Relaxed point defects in SnGa3MgP5 (P1)

Each is one defect in a periodic cell, named by the atoms that it adds and removes. Nearby atoms may have rearranged, and its site needn't be the most stable one. Unless it was free, the lattice is the bulk crystal's, which may come from another functional.

One Sn vacancy (Ga24Mg8P40Sn7, charge -4), relaxed in r2SCAN:
79
Lattice="-8.2398 -6.4862 -6.4966 8.2416 6.4862 -6.4988 4.4738 -12.9487 -0.0006" pbc="T T T"
Sn 4.468 -12.927 -12.968
Sn 2.252 -6.455 -12.974
P 1.473 -10.517 -10.611
P -0.767 -4.01 -10.619
P 4.584 -12.825 -10.456
P 2.327 -6.369 -10.462
P 2.81 -2.53 -10.457
P 5.267 -9.085 -10.349
Ga 3.705 -10.678 -9.805
Mg 0.785 -8.258 -9.78
Ga 4.535 -6.986 -9.814
Ga 1.407 -4.319 -9.753
Sn 5.186 -3.038 -9.783
Mg -1.452 -1.736 -9.761
Ga 2.366 -0.236 -9.785
Ga 0.012 -12.109 -9.735
Ga -2.242 -5.619 -9.736
P 7.68 -9.488 -7.485
P -3.653 -13.311 -7.37
P 3.583 -10.753 -7.391
P -5.905 -6.776 -7.36
P 4.573 -6.793 -7.403
P 8.248 -5.682 -7.375
P 1.339 -4.277 -7.37
P 2.347 -0.268 -7.38
P 5.958 0.825 -7.372
P -0.012 -12.131 -7.34
P -2.255 -5.656 -7.34
P -0.625 -15.98 -7.197
P -2.892 -9.513 -7.22
P 0.713 -8.307 -7.235
P 5.358 -3.023 -7.244
P -1.544 -1.826 -7.234
P 8.95 -1.828 -7.224
P 6.689 4.674 -7.24
Mg 5.383 -9.098 -6.66
Ga 6.077 -5.181 -6.571
Sn 4.476 -12.917 -6.5
Ga -2.178 -11.664 -6.504
Mg -5.276 -9.044 -6.481
Ga 8.912 -7.845 -6.484
Ga -1.478 -7.744 -6.488
Sn 2.26 -6.444 -6.498
Ga 9.663 -4.004 -6.473
Mg 2.974 -2.541 -6.531
Ga 6.75 -1.241 -6.519
Ga 3.773 1.466 -6.546
Ga 7.391 2.517 -6.499
Ga 1.449 -10.461 -6.45
Ga -4.417 -5.179 -6.396
Ga -0.825 -3.959 -6.443
Mg -2.977 -15.559 -6.313
Ga 0.759 -14.198 -6.338
P 0.452 -14.365 -4.064
P -2.179 -11.759 -4.101
P 1.515 -10.478 -4.094
P 5.105 -9.05 -4.062
P -1.528 -7.719 -4.114
P 8.936 -7.695 -4.099
P 6.041 -5.257 -4.134
P -4.481 -5.037 -4.062
P -0.768 -4.026 -4.086
P 6.694 -1.221 -4.126
P 3.804 1.227 -4.113
P 2.333 -6.387 -3.971
P 2.831 -2.556 -3.989
P 0.059 0.046 -3.967
Ga 0.109 -12.231 -3.327
Ga 3.689 -10.801 -3.253
Mg 0.77 -8.255 -3.259
Ga 4.525 -6.889 -3.252
Ga -2.358 -5.628 -3.317
Mg -1.685 -1.762 -3.31
Sn 7.445 -9.492 -3.201
Ga 1.4 -4.329 -3.246
Sn 5.194 -3.026 -3.248
Ga 2.256 -0.356 -3.224
P 3.612 -10.735 -0.869
P 1.346 -4.287 -0.87

One Sn vacancy (Ga24Mg8P40Sn7, charge -3, atomic moments summing to 0.5 μB), relaxed in r2SCAN:
79
Lattice="-8.2398 -6.4862 -6.4966 8.2416 6.4862 -6.4988 4.4738 -12.9487 -0.0006" pbc="T T T"
Sn 4.468 -12.935 -12.972
Sn 2.245 -6.451 -12.983
P 1.549 -10.495 -10.603
P -0.762 -4.013 -10.616
P 4.598 -12.847 -10.455
P 5.221 -8.986 -10.465
P 2.332 -6.382 -10.466
P 2.811 -2.54 -10.461
Ga 3.781 -10.721 -9.755
Mg 0.782 -8.258 -9.772
Ga 4.543 -6.89 -9.775
Sn 5.184 -3.005 -9.769
Ga 2.374 -0.258 -9.781
Ga 0.054 -12.093 -9.733
Ga -2.245 -5.622 -9.741
Ga 1.41 -4.327 -9.746
Mg -1.459 -1.748 -9.744
P 7.66 -9.489 -7.504
P -3.655 -13.281 -7.378
P 3.609 -10.743 -7.367
P -5.911 -6.789 -7.365
P 4.582 -6.79 -7.383
P 8.247 -5.68 -7.356
P 1.333 -4.28 -7.367
P 2.348 -0.274 -7.378
P 5.95 0.825 -7.372
P -0.01 -12.127 -7.338
P -2.251 -5.661 -7.345
P -0.614 -16.02 -7.22
P -2.895 -9.497 -7.224
P 0.713 -8.31 -7.23
P 5.354 -3.014 -7.237
P -1.566 -1.822 -7.206
P 8.95 -1.83 -7.222
P 6.677 4.669 -7.227
Mg 5.392 -9.085 -6.606
Ga 6.08 -5.162 -6.563
Ga 3.767 1.467 -6.553
Sn 4.481 -12.925 -6.495
Ga -2.181 -11.636 -6.518
Ga 1.452 -10.459 -6.455
Mg -5.281 -9.053 -6.485
Ga 8.896 -7.85 -6.485
Ga -1.476 -7.742 -6.485
Sn 2.254 -6.445 -6.496
Ga 9.673 -3.994 -6.467
Mg 2.969 -2.546 -6.525
Ga 6.749 -1.237 -6.518
Ga 7.383 2.511 -6.495
Mg -2.964 -15.549 -6.44
Ga 0.708 -14.222 -6.374
Ga -4.407 -5.218 -6.395
Ga -0.833 -3.966 -6.439
P 0.395 -14.353 -4.069
P -2.184 -11.712 -4.108
P 1.513 -10.515 -4.099
P -1.515 -7.715 -4.112
P 8.943 -7.687 -4.106
P 6.075 -5.24 -4.133
P -4.48 -5.057 -4.067
P -0.77 -4.038 -4.085
P 6.698 -1.219 -4.128
P 3.794 1.218 -4.121
P 5.104 -9.05 -4.035
P 2.346 -6.393 -3.973
P 2.831 -2.565 -3.988
P 0.031 0.021 -3.962
Ga 0.052 -12.203 -3.296
Ga 3.688 -10.818 -3.253
Mg 0.782 -8.272 -3.26
Ga 4.545 -6.872 -3.258
Ga -2.356 -5.636 -3.312
Mg -1.705 -1.816 -3.281
Sn 7.457 -9.495 -3.22
Ga 1.401 -4.338 -3.244
Sn 5.197 -3.018 -3.25
Ga 2.243 -0.37 -3.228
P 3.607 -10.746 -0.872
P 1.335 -4.287 -0.87

One interstitial P atom (Ga24Mg8P41Sn8, charge +1), loosely relaxed in r2SCAN:
81
Lattice="-8.2398 -6.4862 -6.4966 8.2416 6.4862 -6.4988 4.4738 -12.9487 -0.0006" pbc="T T T"
Sn 4.444 -12.932 -12.939
P 1.484 -10.478 -10.595
P -0.757 -4.051 -10.61
P 5.058 -9.068 -10.479
P 2.333 -6.405 -10.511
P 2.786 -2.52 -10.519
P 4.511 -12.907 -10.405
Ga -2.248 -5.69 -9.855
Ga 0 -12.072 -9.763
Mg 0.761 -8.235 -9.763
Ga 4.505 -6.878 -9.752
Ga 1.443 -4.345 -9.836
Ga 3.635 -10.82 -9.733
Sn 7.414 -9.455 -9.711
Sn 5.096 -3.058 -9.744
Ga 2.25 -0.345 -9.734
Mg -1.497 -1.862 -9.643
P -2.349 -5.836 -7.474
P 1.454 -4.306 -7.472
P -3.68 -13.301 -7.376
P -0.046 -12.071 -7.369
P 3.54 -10.74 -7.368
P 4.586 -6.807 -7.388
P 2.32 -0.278 -7.375
P 5.988 0.81 -7.375
P -5.925 -6.747 -7.33
P 8.209 -5.621 -7.331
P 8.939 -1.824 -7.275
P -0.649 -15.955 -7.226
P -2.926 -9.552 -7.243
P 7.589 -9.476 -7.2
P 0.691 -8.292 -7.231
P 5.31 -3.029 -7.234
P 6.691 4.647 -7.233
P -1.517 -1.878 -6.926
Ga -0.688 -4.468 -6.715
Ga 3.819 1.33 -6.555
Mg -3.036 -15.566 -6.497
Ga 0.635 -14.13 -6.479
Ga -2.225 -11.668 -6.537
Mg 5.204 -9.068 -6.501
Mg -5.28 -9.037 -6.53
Ga -1.513 -7.842 -6.5
Ga 8.991 -7.718 -6.471
Sn 2.272 -6.473 -6.489
Ga 6.032 -5.158 -6.542
Ga -4.409 -5.12 -6.51
Mg 2.96 -2.529 -6.49
Ga 6.755 -1.298 -6.549
Ga 7.407 2.499 -6.483
Sn 4.501 -12.837 -6.43
Ga 1.399 -10.427 -6.438
Ga 9.638 -3.944 -6.446
P -1.934 -2.992 -5.036
P -0.532 -4.569 -4.369
P 6.7 -1.265 -4.182
P 0.499 -14.026 -4.106
P -2.266 -11.72 -4.134
P 1.488 -10.476 -4.09
P -1.601 -7.818 -4.133
P 8.946 -7.684 -4.083
P -4.441 -5.227 -4.116
P 6.044 -5.242 -4.14
P 3.803 1.25 -4.149
P 5.071 -9.013 -3.984
P 2.365 -6.375 -3.973
P 2.842 -2.495 -3.978
P 4.618 -12.758 -3.94
Mg 0.757 -8.221 -3.3
Ga -2.283 -5.765 -3.262
Sn 5.198 -3.026 -3.258
Ga -0.096 -11.964 -3.214
Ga 3.651 -10.745 -3.201
Sn 7.424 -9.478 -3.244
Ga 4.541 -6.842 -3.237
Ga 1.532 -4.292 -3.219
Mg -1.63 -1.358 -3.176
Ga 2.296 -0.321 -3.19
P 1.331 -4.276 -0.876
P 3.55 -10.77 -0.839
Sn 2.224 -6.463 -0.023

One interstitial P atom (Ga24Mg8P41Sn8, charge +3), loosely relaxed in r2SCAN:
81
Lattice="-8.2398 -6.4862 -6.4966 8.2416 6.4862 -6.4988 4.4738 -12.9487 -0.0006" pbc="T T T"
Sn 4.46 -12.929 -12.932
P 1.497 -10.495 -10.608
P -0.718 -4.058 -10.578
P 5.053 -9.062 -10.485
P 2.356 -6.412 -10.509
P 2.871 -2.575 -10.506
P 0.066 0.028 -10.404
Ga -0.021 -12.066 -9.812
Mg 0.777 -8.244 -9.781
Ga -2.228 -5.663 -9.803
Ga 1.482 -4.361 -9.812
Mg -1.524 -1.846 -9.776
Ga 3.644 -10.842 -9.735
Sn 7.363 -9.561 -9.688
Ga 4.52 -6.872 -9.746
Sn 5.221 -3.051 -9.744
Ga 2.265 -0.419 -9.722
P -3.689 -13.268 -7.387
P -0.075 -12.006 -7.416
P 3.543 -10.784 -7.374
P 4.59 -6.812 -7.389
P -2.292 -5.747 -7.408
P 1.483 -4.306 -7.442
P 2.319 -0.323 -7.364
P -0.728 -15.999 -7.268
P -5.921 -6.769 -7.337
P 8.227 -5.657 -7.333
P 8.945 -1.833 -7.255
P 5.976 0.795 -7.34
P -2.92 -9.504 -7.229
P 7.576 -9.509 -7.192
P 0.705 -8.297 -7.249
P 5.36 -3.037 -7.241
P 6.686 4.629 -7.154
P -1.584 -1.884 -6.932
Ga 0.488 -14.107 -6.696
Ga -0.66 -4.259 -6.7
Ga 6.036 -5.168 -6.551
Mg -3.09 -15.543 -6.504
Ga -2.242 -11.633 -6.545
Ga 1.413 -10.417 -6.459
Mg -5.284 -9.05 -6.519
Mg 5.187 -9.081 -6.51
Ga -1.481 -7.804 -6.5
Ga 8.969 -7.748 -6.472
Sn 2.273 -6.488 -6.505
Ga -4.421 -5.15 -6.511
Ga 9.65 -3.957 -6.453
Mg 3.017 -2.557 -6.491
Ga 6.772 -1.299 -6.519
Ga 3.81 1.3 -6.529
Sn 4.518 -12.852 -6.413
Ga 7.393 2.473 -6.438
P -2.477 -2.931 -5.187
P 0.698 -14.288 -4.212
P 6.018 -5.232 -4.152
P -0.82 -4.061 -4.199
P 6.705 -1.238 -4.154
P -2.153 -11.788 -4.142
P 1.528 -10.484 -4.114
P -1.539 -7.731 -4.137
P 8.902 -7.69 -4.093
P -4.46 -5.283 -4.114
P 3.815 1.261 -4.128
P 5.014 -8.994 -3.998
P 2.28 -6.335 -3.992
P 2.862 -2.485 -3.986
P 4.631 -12.785 -3.931
Sn 7.368 -9.479 -3.283
Mg 0.767 -8.234 -3.267
Ga 0.04 -11.97 -3.193
Ga 3.668 -10.763 -3.195
Ga 4.488 -6.806 -3.243
Ga -2.292 -5.711 -3.218
Ga 1.553 -4.241 -3.19
Sn 5.215 -3.01 -3.246
Ga 2.327 -0.323 -3.189
Mg -1.321 -1.607 -3.08
P 1.306 -4.277 -0.862
P 3.551 -10.784 -0.846
Sn 2.222 -6.465 -0.019

One interstitial P atom (Ga24Mg8P41Sn8, charge -1), loosely relaxed in r2SCAN:
81
Lattice="-8.2398 -6.4862 -6.4966 8.2416 6.4862 -6.4988 4.4738 -12.9487 -0.0006" pbc="T T T"
P 1.539 -10.51 -10.639
P -0.728 -4 -10.613
P 2.351 -6.352 -10.509
P 2.871 -2.535 -10.478
P 0.12 0.089 -10.479
P 5.057 -8.998 -10.435
Ga 0.051 -12.102 -9.759
Mg 0.829 -8.249 -9.805
Ga -2.213 -5.606 -9.766
Ga 1.444 -4.307 -9.761
Mg -1.465 -1.762 -9.768
Ga 3.668 -10.813 -9.712
Sn 7.416 -9.477 -9.711
Ga 4.533 -6.778 -9.715
Sn 5.234 -3.001 -9.739
Ga 2.306 -0.357 -9.74
P 2.229 -8.169 -7.595
P -3.673 -13.276 -7.405
P -0.064 -12.367 -7.385
P 3.517 -10.873 -7.351
P 0.195 -8.929 -7.447
P -5.923 -6.839 -7.385
P 4.814 -6.546 -7.382
P -2.245 -5.71 -7.361
P 8.358 -5.597 -7.379
P 1.321 -4.11 -7.402
P 2.35 -0.272 -7.381
P 5.964 0.889 -7.358
P 8.983 -1.771 -7.277
P -0.686 -16.074 -7.23
P -2.997 -9.566 -7.207
P 7.47 -9.434 -7.19
P 5.412 -2.941 -7.223
P -1.559 -1.919 -7.242
P 6.687 4.679 -7.243
Ga -2.175 -11.674 -6.565
Mg 4.944 -8.944 -6.6
Sn -3.776 -19.388 -6.498
Mg -3.015 -15.51 -6.458
Ga 0.73 -14.373 -6.495
Sn -5.983 -12.871 -6.515
Ga 1.319 -10.725 -6.45
Mg -5.334 -9.097 -6.49
Ga -1.579 -7.811 -6.464
Ga 8.969 -7.731 -6.507
Sn 2.514 -6.081 -6.49
Ga -4.427 -5.233 -6.549
Ga 6.269 -5.007 -6.533
Ga -0.836 -4.023 -6.458
Ga 9.75 -3.918 -6.495
Mg 3.03 -2.502 -6.517
Ga 6.792 -1.184 -6.523
Sn -0.01 -0.065 -6.515
Ga 3.783 1.386 -6.539
Ga 7.402 2.547 -6.469
P -2.155 -11.699 -4.157
P 0.688 -14.202 -4.124
P 1.513 -10.497 -4.128
P 5.063 -8.992 -4.051
P -1.535 -7.674 -4.113
P 8.935 -7.705 -4.139
P -4.423 -5.231 -4.129
P 6.11 -5.187 -4.13
P -0.725 -4.01 -4.114
P 6.736 -1.179 -4.146
P 3.815 1.258 -4.129
P 2.368 -6.31 -4.001
P 2.878 -2.533 -4.007
P 0.113 0.079 -3.992
Ga 0.038 -12.09 -3.273
Ga 3.693 -10.792 -3.285
Sn 7.406 -9.476 -3.258
Mg 0.814 -8.212 -3.34
Ga 4.55 -6.804 -3.276
Ga -2.223 -5.592 -3.253
Ga 1.447 -4.284 -3.251
Mg -1.462 -1.762 -3.274
Ga 2.296 -0.366 -3.257
Sn 5.244 -2.976 -3.226
P 3.649 -10.72 -0.909
P 1.292 -4.266 -0.901

One interstitial P atom (Ga24Mg8P41Sn8, charge -3), loosely relaxed in r2SCAN:
81
Lattice="-8.2398 -6.4862 -6.4966 8.2416 6.4862 -6.4988 4.4738 -12.9487 -0.0006" pbc="T T T"
Sn 2.285 -6.471 -12.917
P 3.929 -8.822 -10.818
P 1.306 -10.633 -10.611
P -0.834 -3.967 -10.615
P 4.599 -12.813 -10.5
P 2.829 -2.458 -10.474
P 2.201 -6.113 -10.437
Mg 1.005 -8.268 -9.884
Sn 5.233 -3.207 -9.867
Ga -0.147 -12.173 -9.785
Ga 3.498 -10.838 -9.764
Mg -1.458 -1.695 -9.842
Ga 2.362 -0.303 -9.793
Ga 4.287 -6.85 -9.684
Ga -2.195 -5.66 -9.741
Ga 1.335 -4.1 -9.745
Sn 6.541 -10.019 -9.391
P -3.669 -13.305 -7.417
P -0.002 -12.128 -7.411
P 3.576 -10.741 -7.389
P -5.866 -6.774 -7.371
P 4.58 -6.814 -7.357
P 8.283 -5.636 -7.397
P 1.375 -4.245 -7.363
P 2.387 -0.261 -7.395
P 6.031 0.822 -7.357
P -0.549 -15.963 -7.29
P 0.732 -8.294 -7.311
P -2.201 -5.672 -7.348
P 5.375 -2.996 -7.266
P -1.397 -1.832 -7.333
P -2.846 -9.566 -7.161
P 8.977 -1.812 -7.199
P 6.757 4.68 -7.234
P 7.695 -9.456 -7.149
Ga 0.918 -14.171 -6.636
Ga 6.072 -5.127 -6.602
Sn -3.728 -19.375 -6.499
Sn 4.524 -12.895 -6.519
Ga -2.155 -11.763 -6.499
Ga 1.422 -10.428 -6.491
Mg -5.247 -9.057 -6.476
Mg 5.294 -9.084 -6.482
Ga -1.44 -7.768 -6.469
Ga 9.047 -7.703 -6.495
Sn 2.239 -6.446 -6.504
Ga -4.366 -5.143 -6.508
Ga -0.772 -3.975 -6.459
Ga 9.702 -3.969 -6.451
Mg 3.03 -2.54 -6.517
Ga 6.775 -1.279 -6.472
Ga 3.87 1.36 -6.525
Ga 7.454 2.51 -6.475
Mg -2.87 -15.477 -6.373
P -1.292 -14.551 -4.418
P 0.842 -14.105 -4.299
P -2.037 -12.35 -4.16
P 5.952 -5.274 -4.175
P 1.541 -10.366 -4.124
P -1.578 -7.707 -4.113
P 8.922 -7.692 -4.133
P -4.391 -5.152 -4.124
P -0.692 -4.035 -4.105
P 6.79 -1.25 -4.088
P 3.841 1.171 -4.125
P 4.549 -12.885 -3.985
P 5.114 -9.06 -3.984
P 2.298 -6.397 -3.985
P 2.874 -2.553 -3.979
Ga 0.204 -12.073 -3.298
Sn 7.499 -9.542 -3.278
Ga 4.471 -6.881 -3.269
Ga -2.226 -5.625 -3.276
Ga 3.681 -10.803 -3.233
Mg 0.705 -8.191 -3.228
Ga 1.462 -4.322 -3.231
Sn 5.24 -3.029 -3.207
Mg -1.476 -1.843 -3.247
Ga 2.275 -0.38 -3.233
P 3.65 -10.706 -0.864
P 1.381 -4.297 -0.867

One interstitial P atom (Ga24Mg8P41Sn8, charge +2, atomic moments summing to 0.5 μB), loosely relaxed in r2SCAN:
81
Lattice="-8.2398 -6.4862 -6.4966 8.2416 6.4862 -6.4988 4.4738 -12.9487 -0.0006" pbc="T T T"
Sn 4.454 -12.93 -12.938
P 1.49 -10.491 -10.605
P -0.733 -4.059 -10.591
P 5.056 -9.06 -10.486
P 2.345 -6.408 -10.504
P 2.834 -2.551 -10.502
P 0.054 0.038 -10.406
Ga -0.013 -12.072 -9.793
Mg 0.772 -8.244 -9.772
Ga 4.516 -6.869 -9.752
Ga -2.235 -5.676 -9.82
Ga 1.463 -4.354 -9.811
Ga 3.641 -10.829 -9.736
Sn 7.39 -9.504 -9.703
Sn 5.173 -3.052 -9.745
Mg -1.513 -1.851 -9.733
Ga 2.259 -0.384 -9.729
P -3.686 -13.285 -7.383
P -0.064 -12.035 -7.398
P 3.54 -10.764 -7.372
P 4.588 -6.809 -7.389
P -2.31 -5.787 -7.432
P 1.462 -4.308 -7.44
P 2.324 -0.302 -7.37
P 5.979 0.798 -7.35
P -5.921 -6.76 -7.337
P 8.217 -5.641 -7.341
P 8.944 -1.83 -7.261
P -0.691 -15.98 -7.249
P -2.927 -9.528 -7.23
P 7.582 -9.49 -7.199
P 0.695 -8.298 -7.24
P 5.342 -3.033 -7.238
P 6.692 4.633 -7.182
P -1.545 -1.858 -6.988
Ga -0.68 -4.342 -6.679
Ga 0.547 -14.111 -6.585
Mg -3.066 -15.558 -6.506
Ga -2.235 -11.651 -6.542
Mg 5.195 -9.075 -6.508
Mg -5.285 -9.043 -6.516
Ga -1.499 -7.823 -6.498
Ga 8.978 -7.729 -6.477
Sn 2.272 -6.486 -6.497
Ga 6.037 -5.163 -6.548
Ga -4.414 -5.139 -6.511
Ga 9.642 -3.957 -6.454
Mg 2.995 -2.545 -6.492
Ga 6.767 -1.299 -6.528
Ga 3.813 1.318 -6.538
Ga 7.402 2.479 -6.455
Sn 4.516 -12.843 -6.423
Ga 1.405 -10.424 -6.446
P -2.24 -2.909 -5.178
P -0.702 -4.225 -4.218
P 6.704 -1.252 -4.162
P 0.625 -14.158 -4.148
P -2.2 -11.754 -4.14
P 1.502 -10.485 -4.101
P -1.563 -7.757 -4.132
P 8.919 -7.689 -4.095
P -4.455 -5.255 -4.115
P 6.026 -5.241 -4.147
P 3.809 1.259 -4.134
P 5.031 -9.01 -3.993
P 2.306 -6.352 -3.983
P 2.861 -2.489 -3.984
P 4.618 -12.796 -3.935
Sn 7.388 -9.474 -3.265
Mg 0.762 -8.235 -3.277
Ga -0.011 -12.013 -3.219
Ga 3.651 -10.772 -3.203
Ga 4.5 -6.824 -3.242
Ga -2.295 -5.727 -3.233
Ga 1.545 -4.256 -3.206
Sn 5.21 -3.021 -3.247
Ga 2.313 -0.323 -3.193
Mg -1.431 -1.57 -3.127
P 1.319 -4.277 -0.868
P 3.548 -10.781 -0.847
Sn 2.223 -6.464 -0.016

One interstitial P atom (Ga24Mg8P41Sn8, charge -2, atomic moments summing to 0.5 μB), loosely relaxed in r2SCAN:
81
Lattice="-8.2398 -6.4862 -6.4966 8.2416 6.4862 -6.4988 4.4738 -12.9487 -0.0006" pbc="T T T"
Sn 2.253 -6.439 -12.969
P 1.302 -10.526 -10.625
P 4.446 -9.071 -10.566
P -0.795 -4.038 -10.621
P 4.56 -12.835 -10.493
P 2.255 -6.27 -10.463
P 2.798 -2.511 -10.468
Sn 5.205 -3.228 -9.853
Mg -1.449 -1.76 -9.881
Ga -0.131 -12.111 -9.801
Mg 0.789 -8.221 -9.793
Ga 2.302 -0.351 -9.767
Ga 3.39 -10.93 -9.714
Ga 4.355 -6.913 -9.687
Ga -2.233 -5.658 -9.745
Ga 1.371 -4.226 -9.748
Sn 6.731 -9.889 -9.492
P -3.678 -13.316 -7.391
P 0.004 -12.101 -7.429
P 3.554 -10.783 -7.366
P -5.889 -6.759 -7.374
P 4.571 -6.808 -7.352
P -2.226 -5.684 -7.355
P 8.274 -5.621 -7.393
P 1.361 -4.273 -7.369
P -1.368 -1.863 -7.371
P 2.368 -0.276 -7.386
P 6.004 0.83 -7.37
P -0.529 -15.934 -7.284
P 0.709 -8.282 -7.262
P 5.358 -3.003 -7.264
P -2.868 -9.573 -7.162
P 8.949 -1.798 -7.209
P 6.742 4.672 -7.222
P 7.633 -9.457 -7.136
Ga 0.969 -14.135 -6.694
Ga 6.058 -5.126 -6.591
Sn -3.751 -19.365 -6.496
Ga -2.154 -11.761 -6.506
Ga 1.412 -10.415 -6.465
Mg 5.235 -9.087 -6.483
Mg -5.26 -9.039 -6.47
Ga -1.474 -7.772 -6.461
Ga 9.028 -7.699 -6.515
Sn 2.237 -6.442 -6.482
Ga -4.385 -5.136 -6.527
Ga -0.79 -3.998 -6.47
Ga 9.695 -3.952 -6.473
Mg 3.01 -2.558 -6.522
Ga 6.742 -1.272 -6.492
Sn 0.037 0.021 -6.497
Ga 3.843 1.349 -6.539
Ga 7.436 2.498 -6.474
Mg -2.851 -15.49 -6.395
P -1.051 -14.472 -4.495
P 1.025 -13.923 -4.356
P -1.995 -12.341 -4.167
P 5.95 -5.267 -4.168
P 1.555 -10.282 -4.112
P -1.621 -7.723 -4.111
P 8.931 -7.655 -4.145
P -4.437 -5.223 -4.139
P -0.718 -4.059 -4.116
P 6.688 -1.246 -4.114
P 3.825 1.206 -4.139
P 4.546 -12.875 -3.971
P 5.114 -9.053 -3.98
P 2.314 -6.376 -3.969
P 2.839 -2.534 -3.985
Ga 0.224 -11.982 -3.283
Sn 7.499 -9.507 -3.279
Ga 4.482 -6.888 -3.252
Ga -2.256 -5.635 -3.277
Ga 3.681 -10.787 -3.228
Mg 0.677 -8.13 -3.231
Ga 1.447 -4.312 -3.245
Sn 5.188 -3.04 -3.206
Mg -1.428 -1.86 -3.227
Ga 2.268 -0.351 -3.236
P 3.643 -10.691 -0.86
P 1.36 -4.27 -0.878

One interstitial Mg atom (Ga24Mg9P40Sn8, charge +2), relaxed in r2SCAN:
81
Lattice="-8.2398 -6.4862 -6.4966 8.2416 6.4862 -6.4988 4.4738 -12.9487 -0.0006" pbc="T T T"
Sn 2.218 -6.448 -12.983
Sn 0.076 0.009 -12.906
P 1.507 -10.492 -10.578
P -0.76 -4.018 -10.633
P 5.087 -9.043 -10.478
P 2.309 -6.401 -10.476
P 2.806 -2.55 -10.483
P 4.572 -12.867 -10.417
Ga -2.235 -5.634 -9.774
Ga 1.41 -4.341 -9.76
Ga 0.014 -12.088 -9.742
Ga 3.669 -10.804 -9.718
Sn 7.446 -9.508 -9.716
Mg 0.749 -8.251 -9.739
Ga 4.482 -6.868 -9.741
Sn 5.146 -3.015 -9.733
Mg -1.454 -1.79 -9.725
Ga 2.288 -0.369 -9.712
P -3.695 -13.286 -7.381
P -5.883 -6.799 -7.358
P 4.556 -6.79 -7.384
P -2.255 -5.679 -7.378
P 1.336 -4.3 -7.399
P 5.969 0.814 -7.363
P -0.021 -12.142 -7.341
P 3.563 -10.768 -7.35
P 8.201 -5.638 -7.347
P 8.926 -1.807 -7.251
P 2.316 -0.309 -7.345
P 6.708 4.708 -7.279
P -0.651 -15.98 -7.187
P -2.899 -9.51 -7.238
P 7.595 -9.506 -7.208
P 0.693 -8.32 -7.209
P 5.337 -3.014 -7.223
P -1.538 -1.858 -7.191
Ga -2.208 -11.651 -6.586
Mg -3.035 -15.541 -6.502
Ga 0.762 -14.217 -6.48
Sn 4.451 -12.932 -6.481
Ga 1.406 -10.462 -6.456
Mg -5.264 -9.082 -6.497
Mg 5.212 -9.058 -6.543
Ga -1.499 -7.762 -6.501
Sn 2.223 -6.455 -6.495
Ga -4.401 -5.17 -6.526
Ga 5.986 -5.146 -6.521
Ga -0.811 -4.029 -6.495
Mg 2.952 -2.594 -6.511
Ga 6.748 -1.265 -6.495
Ga 3.809 1.302 -6.521
Ga 7.418 2.466 -6.492
Ga 8.964 -7.765 -6.444
Ga 9.614 -3.906 -6.416
P -2.294 -11.721 -4.172
P -0.68 -4.206 -4.157
P 0.709 -14.151 -4.064
P 1.507 -10.524 -4.075
P -1.571 -7.757 -4.127
P 8.958 -7.685 -4.093
P -4.42 -5.261 -4.12
P 6.056 -5.218 -4.123
P 6.693 -1.223 -4.132
P 3.792 1.219 -4.118
P 5.159 -8.962 -4.017
P 2.359 -6.421 -3.982
P 2.816 -2.567 -3.992
P 4.53 -12.855 -3.932
Mg -1.369 -2.015 -3.439
Ga -0.175 -12.05 -3.312
Ga 3.778 -10.665 -3.311
Mg 0.755 -8.246 -3.278
Ga -2.241 -5.689 -3.25
Sn 5.182 -2.995 -3.25
Sn 7.483 -9.495 -3.211
Ga 4.531 -6.81 -3.239
Ga 1.471 -4.377 -3.237
Ga 2.27 -0.39 -3.22
Mg 2.214 -12.625 -2.184
P 3.546 -10.806 -0.88
P 1.334 -4.285 -0.884
